Relaxed point defects in Ca10VP5O24F2 (Pm)

Each is one defect in a periodic cell, named by the atoms that it adds and removes. Nearby atoms may have rearranged, and its site needn't be the most stable one. Unless it was free, the lattice is the bulk crystal's, which may come from another functional.

One interstitial H atom (Ca20F4HO48P10V2, charge +1), loosely relaxed in r2SCAN:
85
Lattice="-4.7438 0 -8.1892 9.4053 -6.8825 0.0066 -9.4053 -6.8825 -0.0066" pbc="T T T"
Ca -2.492 -3.5 -8.154
Ca -2.527 -10.333 -8.121
O -1.725 -8.126 -8.146
O 0.067 -10.393 -7.359
O 0.198 -3.48 -7.388
O -8.772 -6.784 -7.184
O 0.642 -6.834 -7.21
O -6.472 -8.263 -6.938
O 2.894 -8.269 -6.944
O -6.291 -5.581 -6.873
O 3.085 -5.581 -6.911
V -7.263 -6.871 -6.357
V 2.13 -6.866 -6.351
Ca -10.906 -7.069 -6.158
F 5.639 -6.905 -6.151
Ca -5.916 -10.346 -6.131
F -3.617 -10.301 -6.113
F -3.694 -6.891 -6.124
Ca -1.409 -6.863 -6.068
F -3.58 -3.476 -6.123
Ca -5.866 -3.45 -6.138
P 0.002 -3.489 -5.869
P -0.045 -10.334 -5.844
O -0.969 -11.605 -5.426
O -0.813 -9.111 -5.367
O -0.862 -4.676 -5.42
O -0.707 -2.202 -5.39
O 1.284 -10.473 -5.114
O 1.348 -3.549 -5.116
H -0.773 -12.158 -4.569
O -7.383 -6.86 -4.641
O 1.975 -6.897 -4.644
O -5.612 -9.075 -4.06
O 3.852 -9.079 -4.083
Ca -4.821 -6.85 -4.109
Ca 4.552 -6.844 -4.103
Ca -2.491 -3.399 -4.096
Ca -2.653 -10.218 -4.017
O 3.773 -4.657 -3.976
O -5.646 -4.656 -3.936
O -2.716 -1.065 -3.653
O -10.051 -6.518 -3.616
Ca -8.38 -8.604 -3.463
O -0.642 -6.852 -3.399
Ca 0.998 -8.589 -3.317
O -2.854 -8.055 -3.335
Ca 1.048 -5.164 -3.289
O -2.922 -12.407 -3.194
O -2.843 -5.586 -3.247
Ca -8.076 -5.147 -3.17
P -5.673 -10.279 -3.107
P -5.588 -3.363 -3.1
P 7.362 -6.763 -2.949
O -0.552 -10.375 -2.844
P -2.06 -6.84 -2.824
O -0.579 -3.332 -2.737
O 2.509 -10.181 -2.272
O 2.393 -3.374 -2.338
O -4.367 -3.341 -2.173
O -4.489 -10.253 -2.13
O -7.608 -7.017 -1.84
O -5.069 -6.882 -1.755
O 1.845 -6.933 -1.841
O 4.389 -7.011 -1.742
O 7.456 -7.001 -1.435
P -0.55 -10.368 -1.295
O -2.046 -6.892 -1.283
P -0.546 -3.465 -1.196
P -6.368 -6.954 -0.933
P 3.076 -6.935 -0.929
O 0.26 -4.742 -0.881
O 0.283 -11.587 -0.846
O 0.228 -9.12 -0.836
O -1.974 -10.381 -0.746
Ca -3.662 -5.154 -0.745
Ca 5.705 -5.159 -0.745
Ca -3.645 -8.616 -0.615
Ca 5.813 -8.633 -0.574
O -1.967 -3.511 -0.628
O 0.249 -2.292 -0.61
O 3.105 -5.65 -0.082
O -6.303 -8.201 -0.031
Ca -0.017 -6.922 -0.012
O -6.469 -5.715 -0.031
Ca -0.035 -0.034 -0.024

One interstitial H atom (Ca20F4HO48P10V2, charge -1), loosely relaxed in r2SCAN:
85
Lattice="-4.7438 0 -8.1892 9.4053 -6.8825 0.0066 -9.4053 -6.8825 -0.0066" pbc="T T T"
O -1.904 -8.015 -8.157
Ca -4.688 -6.906 -8.172
Ca -2.509 -10.269 -8.144
Ca -2.493 -3.388 -8.132
Ca -4.682 -0.054 -8.082
O 0.113 -10.237 -7.418
O 0.075 -3.302 -7.391
O 0.627 -6.925 -7.312
O -8.675 -6.843 -7.256
O 2.875 -8.192 -7.085
O -6.333 -8.292 -6.917
H 1.875 -5.171 -6.93
O -6.215 -5.606 -6.787
V -7.189 -6.933 -6.376
V 2.166 -6.735 -6.387
O 3.76 -5.915 -6.263
Ca -5.959 -3.369 -6.188
Ca -5.943 -10.531 -6.148
F -3.615 -10.319 -6.136
F -3.618 -6.86 -6.084
Ca -10.701 -6.847 -6.086
Ca -1.301 -6.841 -6.102
F -3.656 -3.474 -6.149
F -3.459 -0.409 -6.068
P -0.064 -10.279 -5.893
P -0.068 -3.372 -5.864
O -0.87 -11.517 -5.473
O -0.896 -4.604 -5.466
O -0.832 -9.048 -5.37
O -0.816 -2.13 -5.332
O 1.298 -10.324 -5.161
O 1.287 -3.402 -5.122
O -7.422 -6.951 -4.671
O 1.748 -6.914 -4.741
Ca 4.582 -6.853 -4.211
Ca -2.55 -10.289 -4.097
O -5.488 -9.16 -4.125
O 3.827 -9.091 -4.101
Ca -4.827 -6.882 -4.139
Ca -2.567 -3.381 -4.101
O -5.714 -4.676 -3.985
O 3.593 -4.719 -3.832
O -10.053 -6.776 -3.471
O -2.901 -12.519 -3.413
Ca -8.505 -8.561 -3.353
Ca 0.917 -8.582 -3.352
O -0.672 -6.797 -3.419
Ca -8.288 -5.145 -3.411
Ca 1.099 -5.127 -3.355
O -2.907 -5.615 -3.288
O -2.828 -8.1 -3.218
O -2.773 -1.225 -3.159
P -5.682 -10.27 -3.088
P -5.665 -3.393 -3.134
O -0.588 -10.467 -2.767
P -2.072 -6.818 -2.811
P 7.354 -6.787 -2.832
O -0.606 -3.492 -2.771
O 2.413 -10.206 -2.338
O 2.4 -3.193 -2.311
O -4.464 -3.402 -2.181
O -4.49 -10.289 -2.122
O 1.799 -6.856 -1.908
O -7.613 -6.833 -1.852
O 4.328 -7.022 -1.777
O -5.067 -6.917 -1.796
O -2.025 -6.786 -1.268
O 7.425 -6.652 -1.297
P -0.572 -10.354 -1.222
P -0.546 -3.496 -1.228
P -6.364 -6.853 -0.962
P 3.023 -6.875 -0.981
O 0.19 -9.05 -0.909
O 0.315 -4.691 -0.794
O 0.205 -2.223 -0.797
O -1.995 -10.353 -0.664
Ca -3.605 -8.6 -0.714
Ca 5.921 -8.559 -0.664
Ca -3.75 -5.117 -0.728
Ca 5.568 -5.148 -0.657
O 0.256 -11.502 -0.629
O -1.951 -3.551 -0.628
O 3.106 -5.558 -0.174
O -6.299 -5.578 -0.098
O -6.405 -8.056 -0.017

One interstitial H atom (Ca20F4HO48P10V2, atomic moments summing to 0.9 μB), loosely relaxed in r2SCAN:
85
Lattice="-4.7438 0 -8.1892 9.4053 -6.8825 0.0066 -9.4053 -6.8825 -0.0066" pbc="T T T"
Ca -4.754 -6.835 -8.166
Ca -2.512 -10.307 -8.124
O -11.231 -5.677 -8.125
O -1.745 -5.637 -8.113
Ca -2.498 -3.424 -8.128
O 0.117 -10.37 -7.427
O 0.184 -3.442 -7.373
O 0.697 -7.006 -7.215
O -8.761 -6.933 -7.235
O 2.982 -5.486 -7.063
O -6.321 -8.205 -6.877
O -6.453 -5.522 -6.95
O 3.564 -8.125 -6.646
V -7.277 -6.898 -6.369
V 2.195 -6.863 -6.302
H -4.922 -0.989 -6.329
F -3.653 -10.381 -6.142
Ca -5.943 -10.342 -6.133
F 5.712 -6.957 -6.08
Ca -10.783 -6.9 -6.072
F -3.692 -6.884 -6.093
Ca -1.363 -6.904 -6.073
Ca -5.926 -3.48 -6.122
F -3.629 -3.403 -6.121
P -0.065 -10.321 -5.9
P -0.034 -3.435 -5.855
O -0.997 -9.163 -5.525
O -0.705 -11.622 -5.369
O -0.773 -4.703 -5.382
O -0.881 -2.223 -5.433
O 1.297 -10.155 -5.182
O 1.312 -3.388 -5.094
O -7.453 -6.872 -4.666
O 2.037 -6.852 -4.571
Ca -2.549 -10.339 -4.097
Ca -4.838 -6.883 -4.08
O -5.627 -4.675 -4.065
O 3.853 -4.632 -4.063
Ca -2.527 -3.459 -4.098
Ca 4.544 -6.848 -4.01
O -5.685 -9.056 -3.925
O 3.768 -9.086 -3.95
O -0.649 -6.95 -3.462
O -10.035 -6.933 -3.376
Ca 0.965 -5.161 -3.378
Ca -8.413 -5.136 -3.414
O -2.813 -12.553 -3.34
Ca -8.317 -8.607 -3.305
Ca 1.129 -8.568 -3.291
O -2.884 -8.146 -3.256
O -2.826 -5.674 -3.346
O -2.876 -1.257 -3.311
P -5.657 -10.343 -3.084
P -5.645 -3.478 -3.103
P -2.056 -6.91 -2.854
O -0.559 -10.236 -2.841
P 7.337 -6.919 -2.836
O -0.62 -3.457 -2.729
O 2.44 -10.389 -2.3
O 2.41 -3.551 -2.312
O -4.432 -3.506 -2.164
O -4.475 -10.355 -2.11
O -7.564 -6.832 -1.879
O 1.782 -6.793 -1.796
O 4.329 -6.766 -1.722
O -5.036 -6.736 -1.719
P -0.546 -10.233 -1.296
O -2.002 -6.864 -1.312
O 7.328 -6.923 -1.291
P -0.553 -3.352 -1.189
O 0.247 -11.479 -0.868
P -6.358 -6.842 -0.929
P 3.024 -6.819 -0.898
O 0.297 -2.111 -0.867
O 0.275 -9.019 -0.835
O -1.967 -10.233 -0.745
Ca -3.704 -8.605 -0.729
Ca 5.606 -8.605 -0.735
Ca -3.553 -5.127 -0.652
O 0.213 -4.574 -0.658
Ca 5.842 -5.149 -0.568
O -1.958 -3.275 -0.573
Ca -0.02 -13.62 -0.175
O -6.313 -8.144 -0.11
O 3.054 -8.119 -0.076

S in place of one P atom (Ca20F4O48P9SV2, charge -1), loosely relaxed in r2SCAN:
84
Lattice="-4.7438 0 -8.1892 9.4053 -6.8825 0.0066 -9.4053 -6.8825 -0.0066" pbc="T T T"
Ca -2.501 -10.313 -8.139
Ca -2.501 -3.453 -8.14
O 0.112 -10.37 -7.403
O 0.113 -3.401 -7.403
O -8.747 -6.876 -7.344
O 0.545 -6.882 -7.067
O -6.416 -8.215 -6.907
O -6.408 -5.545 -6.907
O 3.298 -8.225 -6.617
V 2.239 -6.877 -6.58
O 3.297 -5.531 -6.619
V -7.323 -6.877 -6.392
Ca -10.799 -6.882 -6.303
F 5.793 -6.881 -6.159
Ca -5.892 -10.284 -6.122
F -3.59 -10.287 -6.104
F -3.739 -6.884 -6.126
Ca -1.411 -6.883 -6.082
Ca -5.892 -3.474 -6.121
F -3.591 -3.477 -6.105
P -0.062 -10.365 -5.879
P -0.062 -3.403 -5.88
O -0.822 -11.624 -5.391
O -0.876 -9.141 -5.425
O -0.878 -4.624 -5.423
O -0.822 -2.141 -5.397
O 1.3 -10.344 -5.149
O 1.3 -3.421 -5.148
O 1.968 -6.879 -4.76
O -7.649 -6.879 -4.711
Ca 4.351 -6.88 -4.358
Ca -2.517 -10.332 -4.07
Ca -4.831 -6.88 -4.117
Ca -2.516 -3.433 -4.071
O 3.824 -9.137 -4.038
O -5.705 -9.035 -3.991
O -5.699 -4.724 -3.995
O 3.837 -4.621 -4.042
Ca 1.058 -8.559 -3.493
S -11.371 -6.884 -3.546
O -0.658 -6.883 -3.51
Ca 1.052 -5.205 -3.488
O -2.854 -8.117 -3.351
Ca -8.37 -8.632 -3.314
O -2.852 -5.646 -3.344
Ca -8.376 -5.132 -3.312
O -2.779 -12.547 -3.114
P -5.656 -10.3 -3.112
P -5.658 -3.462 -3.111
O -2.773 -1.223 -3.114
P -2.055 -6.883 -2.892
O -0.562 -10.239 -2.764
O -10.037 -6.883 -2.808
O -0.562 -3.518 -2.766
O 2.424 -10.279 -2.318
O 2.427 -3.493 -2.319
O -4.441 -10.278 -2.179
O -4.442 -3.481 -2.181
O -7.492 -6.883 -1.976
O 1.713 -6.885 -1.861
O 4.249 -6.877 -1.859
O -4.964 -6.878 -1.799
O -2.001 -6.886 -1.351
P -0.542 -10.319 -1.218
P -0.541 -3.443 -1.22
P -6.298 -6.882 -1.029
P 2.979 -6.883 -0.987
O 0.297 -11.553 -0.847
O 0.299 -2.211 -0.845
O -1.966 -10.373 -0.662
O 0.227 -9.108 -0.675
Ca -3.621 -8.645 -0.708
Ca 5.704 -8.533 -0.746
Ca 5.711 -5.23 -0.747
Ca -3.618 -5.116 -0.714
O 0.227 -4.657 -0.683
O -1.965 -3.388 -0.662
O 7.153 -6.884 -0.424
Ca -9.485 -6.881 -0.169
O -6.329 -8.134 -0.138
O 2.994 -8.121 -0.072
O -6.336 -5.632 -0.135
O 2.984 -5.65 -0.067
Ca -0.024 -6.882 -0.01

S in place of one P atom (Ca20F4O48P9SV2, charge +1), loosely relaxed in r2SCAN:
84
Lattice="-4.7438 0 -8.1892 9.4053 -6.8825 0.0066 -9.4053 -6.8825 -0.0066" pbc="T T T"
Ca -2.511 -10.319 -8.136
Ca -14.092 -6.883 -8.146
Ca -2.512 -3.448 -8.134
O 0.14 -10.365 -7.384
O 0.139 -3.401 -7.384
O -8.753 -6.883 -7.256
O 0.655 -6.885 -7.205
O -6.376 -8.223 -6.908
O 3.037 -8.217 -6.921
O -6.376 -5.544 -6.907
O 3.035 -5.549 -6.921
V -7.274 -6.884 -6.377
V 2.151 -6.884 -6.357
Ca -5.918 -10.319 -6.129
F -3.624 -10.328 -6.131
Ca -10.793 -6.883 -6.139
F -3.692 -6.884 -6.121
Ca -1.404 -6.884 -6.069
Ca -5.918 -3.448 -6.129
F -3.624 -3.441 -6.128
F 5.716 -6.887 -6.042
P -0.049 -10.347 -5.859
P -0.05 -3.419 -5.858
O -0.834 -11.587 -5.39
O -0.843 -9.1 -5.422
O -0.843 -4.667 -5.424
O -0.836 -2.18 -5.387
O 1.31 -10.329 -5.121
O 1.309 -3.439 -5.121
O -7.488 -6.885 -4.671
O 2.012 -6.885 -4.646
Ca -2.521 -10.284 -4.113
Ca -4.831 -6.885 -4.103
Ca 4.483 -6.884 -4.095
Ca -2.52 -3.487 -4.111
O -5.627 -9.088 -4.014
O 3.808 -9.095 -4.028
O -5.631 -4.682 -4.014
O 3.807 -4.675 -4.029
O -10.106 -6.889 -3.384
O -0.635 -6.883 -3.43
O -2.809 -12.581 -3.293
Ca -8.315 -8.633 -3.346
Ca 1.022 -8.603 -3.337
O -2.843 -8.12 -3.311
O -2.844 -5.648 -3.309
Ca 1.024 -5.165 -3.338
Ca -8.317 -5.137 -3.348
O -2.806 -1.2 -3.266
P -5.638 -10.331 -3.111
P -5.64 -3.439 -3.111
O -0.581 -10.346 -2.782
P -2.052 -6.884 -2.847
S 7.341 -6.884 -2.824
O -0.578 -3.427 -2.783
O 2.439 -10.304 -2.316
O 2.442 -3.466 -2.314
O -4.434 -10.342 -2.16
O -4.438 -3.428 -2.158
O -7.598 -6.884 -1.872
O -5.059 -6.884 -1.753
O 1.847 -6.883 -1.85
O 4.395 -6.882 -1.748
O -2.027 -6.885 -1.305
O 7.381 -6.873 -1.342
P -0.555 -10.338 -1.235
P -0.554 -3.431 -1.236
P -6.373 -6.884 -0.948
P 3.075 -6.883 -0.936
O 0.25 -11.574 -0.795
O 0.247 -9.099 -0.794
O 0.247 -4.667 -0.789
O 0.249 -2.192 -0.799
O -1.976 -10.344 -0.67
Ca -3.641 -8.617 -0.702
Ca -3.641 -5.151 -0.703
O -1.977 -3.422 -0.674
Ca 5.681 -8.658 -0.603
Ca 5.68 -5.108 -0.598
O -6.408 -8.12 -0.033
O 3.079 -8.127 -0.031
Ca -0.017 -6.884 -0.004
O -6.408 -5.648 -0.033
O 3.079 -5.64 -0.03

S in place of one P atom (Ca20F4O48P9SV2, atomic moments summing to 0.8 μB), loosely relaxed in r2SCAN:
84
Lattice="-4.7438 0 -8.1892 9.4053 -6.8825 0.0066 -9.4053 -6.8825 -0.0066" pbc="T T T"
O -1.774 -8.091 -8.169
Ca -4.75 -6.887 -8.175
Ca 4.656 -6.878 -8.169
O -11.185 -5.676 -8.173
Ca -2.387 -10.324 -8.054
Ca -2.499 -3.442 -8.104
O 0.109 -10.325 -7.489
O 0.285 -3.442 -7.355
O 0.66 -6.914 -7.22
O -8.746 -6.849 -7.227
O -6.418 -8.279 -6.93
O 3.086 -8.181 -6.874
O -6.32 -5.582 -6.882
O 2.985 -5.485 -6.928
V -7.258 -6.9 -6.369
V 2.148 -6.863 -6.361
F -3.615 -10.324 -6.098
Ca -10.802 -6.882 -6.068
F -3.704 -6.879 -6.095
Ca -1.396 -6.884 -6.061
F 5.7 -6.887 -6.088
Ca -5.917 -3.44 -6.129
F -3.62 -3.441 -6.109
Ca -5.902 -10.323 -5.919
P -0.058 -10.324 -5.948
P -0.004 -3.442 -5.847
O -0.861 -11.562 -5.519
O -0.862 -9.087 -5.521
O -0.814 -4.681 -5.426
O -0.814 -2.202 -5.427
O 1.309 -10.323 -5.236
O 1.311 -3.442 -5.034
O -7.422 -6.913 -4.664
O 1.983 -6.851 -4.657
Ca -4.843 -6.871 -4.079
Ca 4.563 -6.893 -4.071
Ca -2.516 -3.441 -4.089
Ca -2.496 -10.324 -4.015
O 3.76 -9.09 -4.012
O -5.642 -4.674 -4.021
O -5.65 -9.081 -3.91
O 3.759 -4.683 -3.905
O -10.057 -6.87 -3.447
O -0.652 -6.895 -3.44
O -2.876 -12.542 -3.293
Ca -8.392 -8.594 -3.33
Ca 1.07 -8.605 -3.301
O -2.877 -8.105 -3.296
O -2.845 -5.635 -3.28
Ca -8.338 -5.159 -3.311
Ca 1.011 -5.171 -3.323
O -2.845 -1.247 -3.284
O -0.404 -10.322 -3.206
P -5.629 -3.441 -3.103
P -5.699 -10.324 -3.008
P -2.06 -6.886 -2.839
P 7.346 -6.88 -2.833
O -0.593 -3.44 -2.736
O 2.354 -3.444 -2.266
O 2.491 -10.326 -2.249
O -4.387 -3.44 -2.201
O -4.54 -10.323 -2.016
O -7.611 -6.908 -1.819
O 1.795 -6.858 -1.811
O 4.34 -6.917 -1.725
O -5.066 -6.842 -1.732
O -2.016 -6.888 -1.294
O 7.389 -6.881 -1.288
O -1.944 -10.322 -1.197
P -0.545 -3.441 -1.192
O 0.197 -11.527 -0.902
O 0.199 -9.12 -0.902
P -6.373 -6.894 -0.913
P 3.033 -6.87 -0.905
Ca -3.665 -8.6 -0.688
Ca 5.778 -8.621 -0.709
Ca 5.744 -5.164 -0.683
Ca -3.623 -5.143 -0.718
O 0.251 -4.676 -0.746
O 0.253 -2.206 -0.746
O -1.958 -3.44 -0.606
S -0.622 -10.323 -0.451
O -6.333 -8.152 -0.028
O 3.068 -5.615 -0.017

S in place of one P atom (Ca20F4O48P9SV2, charge +1), relaxed in HSE06:
84
Lattice="-4.7438 0 -8.1892 9.4053 -6.8825 0.0066 -9.4053 -6.8825 -0.0066" pbc="T T T"
Ca -4.763 -6.834 -8.178
Ca -4.764 -0.049 -8.177
Ca -2.389 -10.324 -8.111
Ca -2.515 -3.442 -8.13
O 0.12 -10.324 -7.392
O 0.216 -3.442 -7.393
O -8.739 -6.88 -7.217
O 0.665 -6.886 -7.211
O -6.375 -8.244 -6.939
O 3.033 -8.198 -6.881
O -6.371 -5.567 -6.887
O 3.027 -5.521 -6.933
V -7.251 -6.914 -6.38
V 2.153 -6.852 -6.373
F -3.632 -10.321 -6.188
Ca -10.805 -6.896 -6.087
F -3.7 -6.881 -6.112
Ca -1.399 -6.871 -6.08
F 5.705 -6.884 -6.105
Ca -5.919 -3.441 -6.112
F -3.638 -3.441 -6.12
Ca -5.929 -10.324 -6.049
P -0.057 -10.324 -5.869
P -0.023 -3.442 -5.876
O -0.842 -11.559 -5.406
O -0.842 -9.09 -5.405
O -0.823 -4.678 -5.443
O -0.823 -2.206 -5.444
O 1.3 -10.324 -5.138
O 1.312 -3.441 -5.104
O -7.407 -6.931 -4.683
O 1.997 -6.835 -4.676
Ca -2.578 -10.325 -4.146
Ca -4.817 -6.875 -4.083
Ca 4.588 -6.891 -4.075
Ca -2.498 -3.442 -4.111
O -5.584 -9.094 -4
O 3.732 -9.09 -3.988
O -5.672 -4.675 -3.996
O 3.823 -4.671 -3.994
Ca 1.104 -8.563 -3.428
O -10.036 -6.867 -3.426
O -0.631 -6.898 -3.419
Ca -8.301 -5.203 -3.436
O -2.832 -12.519 -3.301
Ca -8.378 -8.606 -3.339
O -2.832 -8.129 -3.301
O -2.831 -5.655 -3.308
Ca 1.027 -5.16 -3.333
O -2.83 -1.228 -3.309
P -5.636 -10.324 -3.088
P -5.689 -3.442 -3.085
P -2.047 -6.891 -2.843
P 7.358 -6.874 -2.837
O -0.574 -3.442 -2.769
O -0.569 -10.329 -2.733
O 2.382 -10.326 -2.301
O 2.439 -3.443 -2.312
O -4.452 -10.324 -2.118
O -4.503 -3.441 -2.123
O -7.608 -6.86 -1.84
O 1.798 -6.905 -1.834
O -5.068 -6.859 -1.741
O 4.338 -6.904 -1.734
S -0.539 -10.324 -1.256
O -2.026 -6.897 -1.302
O 7.38 -6.87 -1.295
P -0.554 -3.441 -1.229
P -6.376 -6.875 -0.93
P 3.029 -6.889 -0.923
O 0.201 -11.504 -0.807
O 0.201 -9.139 -0.821
O 0.244 -4.671 -0.779
O 0.244 -2.211 -0.781
O -1.901 -10.321 -0.736
Ca -3.715 -8.589 -0.692
Ca 5.766 -8.621 -0.687
Ca 5.693 -5.176 -0.686
Ca -3.639 -5.145 -0.695
O -1.972 -3.441 -0.669
O -6.38 -8.123 -0.04
O 3 -8.116 -0.006
O -6.406 -5.65 -0.011
O 3.023 -5.643 -0.031

S in place of one P atom (Ca20F4O48P9SV2, atomic moments summing to 0.9 μB), relaxed in HSE06:
84
Lattice="-4.7438 0 -8.1892 9.4053 -6.8825 0.0066 -9.4053 -6.8825 -0.0066" pbc="T T T"
O -1.75 -8.112 -8.186
O -11.185 -5.651 -8.181
Ca -4.745 -0.046 -8.173
Ca -2.391 -10.325 -8.109
Ca -4.891 -6.832 -8.116
Ca -2.519 -3.441 -8.136
O 0.121 -10.306 -7.382
O 0.232 -3.462 -7.381
O -8.809 -6.876 -7.272
O 0.664 -6.894 -7.201
O -6.449 -8.312 -7.016
O 3.044 -8.196 -6.873
O -6.441 -5.504 -6.942
O 3.02 -5.517 -6.939
V 2.157 -6.853 -6.371
V -7.314 -6.923 -6.333
F -3.633 -10.334 -6.197
Ca -5.943 -10.278 -6.068
Ca -10.782 -6.894 -6.105
F -3.716 -6.881 -6.115
Ca -1.423 -6.872 -6.071
F 5.702 -6.885 -6.094
Ca -5.934 -3.486 -6.125
F -3.636 -3.435 -6.127
P -0.063 -10.314 -5.86
P -0.021 -3.451 -5.869
O -0.842 -11.553 -5.408
O -0.86 -9.085 -5.406
O -0.833 -4.681 -5.445
O -0.822 -2.213 -5.449
O 1.293 -10.301 -5.127
O 1.306 -3.459 -5.084
O 2.004 -6.83 -4.674
O -7.288 -6.94 -4.561
Ca -2.587 -10.321 -4.149
Ca -4.865 -6.877 -4.085
Ca 4.595 -6.89 -4.07
Ca -2.502 -3.445 -4.115
O -5.534 -9.129 -4.007
O 3.736 -9.068 -3.964
O 3.833 -4.692 -3.972
O -5.648 -4.647 -3.997
O -0.628 -6.895 -3.458
Ca 1.108 -8.561 -3.414
O -2.827 -8.131 -3.351
O -10.031 -6.868 -3.437
O -2.826 -5.658 -3.375
Ca -8.251 -5.226 -3.445
O -2.829 -12.519 -3.296
Ca -8.339 -8.583 -3.34
Ca 1.027 -5.158 -3.312
O -2.825 -1.226 -3.307
P -5.612 -10.338 -3.076
P -5.671 -3.428 -3.074
P -2.053 -6.89 -2.893
O -0.544 -10.354 -2.762
P 7.368 -6.872 -2.841
O -0.564 -3.423 -2.788
O 2.398 -10.325 -2.291
O 2.453 -3.436 -2.314
O -4.439 -10.331 -2.093
O -4.489 -3.436 -2.108
O -7.644 -6.86 -1.8
O 1.806 -6.901 -1.841
O -5.1 -6.853 -1.742
O 4.341 -6.912 -1.723
O -2.035 -6.881 -1.356
S -0.532 -10.336 -1.285
O 7.394 -6.877 -1.299
P -0.548 -3.432 -1.248
O 0.194 -9.141 -0.857
P -6.393 -6.874 -0.915
P 3.024 -6.89 -0.919
O 0.212 -11.504 -0.814
O -1.901 -10.353 -0.794
O 0.245 -4.668 -0.81
O 0.256 -2.211 -0.784
Ca 5.769 -8.623 -0.686
Ca 5.702 -5.179 -0.68
O -1.968 -3.412 -0.701
Ca -3.653 -8.568 -0.617
Ca -3.589 -5.167 -0.603
O -6.406 -8.128 -0.032
O 3.037 -5.637 -0.035

S in place of one P atom (Ca20F4O48P9SV2, charge -1), loosely relaxed in HSE06:
84
Lattice="-4.7438 0 -8.1892 9.4053 -6.8825 0.0066 -9.4053 -6.8825 -0.0066" pbc="T T T"
Ca -4.756 -6.891 -8.166
Ca 4.649 -6.872 -8.16
O -11.2 -5.686 -8.192
Ca -2.503 -3.442 -8.112
Ca -2.394 -10.324 -8.048
O 0.098 -10.326 -7.566
O 0.259 -3.442 -7.348
O -8.73 -6.866 -7.235
O 0.676 -6.898 -7.229
O -6.41 -8.27 -6.882
O 3.086 -8.161 -6.867
O -6.319 -5.603 -6.874
O 2.994 -5.493 -6.879
V -7.261 -6.902 -6.358
V 2.145 -6.861 -6.352
F -3.597 -10.323 -6.066
Ca -10.792 -6.863 -6.09
F -3.698 -6.872 -6.088
Ca -1.386 -6.903 -6.084
F 5.707 -6.894 -6.082
Ca -5.904 -3.44 -6.137
F -3.598 -3.44 -6.117
P -0.043 -10.325 -6.013
Ca -5.868 -10.323 -5.887
P -0.012 -3.442 -5.843
O -0.848 -11.572 -5.64
O -0.848 -9.078 -5.642
O 1.353 -10.325 -5.39
O -0.818 -4.679 -5.422
O -0.817 -2.205 -5.423
O 1.305 -3.442 -5.044
O -7.437 -6.895 -4.672
O 1.967 -6.869 -4.665
Ca -4.843 -6.874 -4.069
Ca 4.563 -6.89 -4.062
Ca -2.519 -3.441 -4.084
Ca -2.275 -10.324 -3.968
O 3.805 -9.096 -4.031
O -5.597 -4.667 -4.04
O -5.666 -9.082 -3.886
O 3.743 -4.682 -3.881
O -10.075 -6.883 -3.458
O -0.67 -6.882 -3.451
O -2.881 -12.549 -3.293
Ca 0.96 -8.698 -3.285
Ca -8.392 -8.579 -3.334
O -2.882 -8.098 -3.295
O -2.851 -5.635 -3.271
Ca 1.011 -5.186 -3.327
Ca -8.447 -5.066 -3.295
O -2.851 -1.247 -3.275
O -0.336 -10.323 -3.227
P -5.603 -3.441 -3.121
P -5.71 -10.324 -2.99
P -2.068 -6.885 -2.841
P 7.338 -6.881 -2.835
O -0.589 -3.441 -2.732
O 2.536 -10.326 -2.256
O 2.339 -3.444 -2.261
O -4.355 -3.44 -2.23
O -4.573 -10.323 -1.984
O -7.626 -6.92 -1.82
O 1.779 -6.846 -1.812
O -5.084 -6.855 -1.735
O 4.321 -6.904 -1.728
O -2.014 -6.89 -1.3
O 7.392 -6.879 -1.293
P -0.548 -3.44 -1.191
O -1.974 -10.322 -1.075
P -6.39 -6.903 -0.921
P 3.015 -6.862 -0.914
O 0.2 -11.525 -0.798
O 0.202 -9.121 -0.798
Ca -3.652 -8.609 -0.69
Ca 5.761 -8.625 -0.716
Ca 5.757 -5.155 -0.685
Ca -3.641 -5.14 -0.726
O 0.24 -4.673 -0.738
O 0.241 -2.209 -0.738
O -1.962 -3.44 -0.619
S -0.629 -10.322 -0.379
O -6.35 -8.15 -0.028
O 2.954 -8.082 0.001
O 3.051 -5.617 -0.018
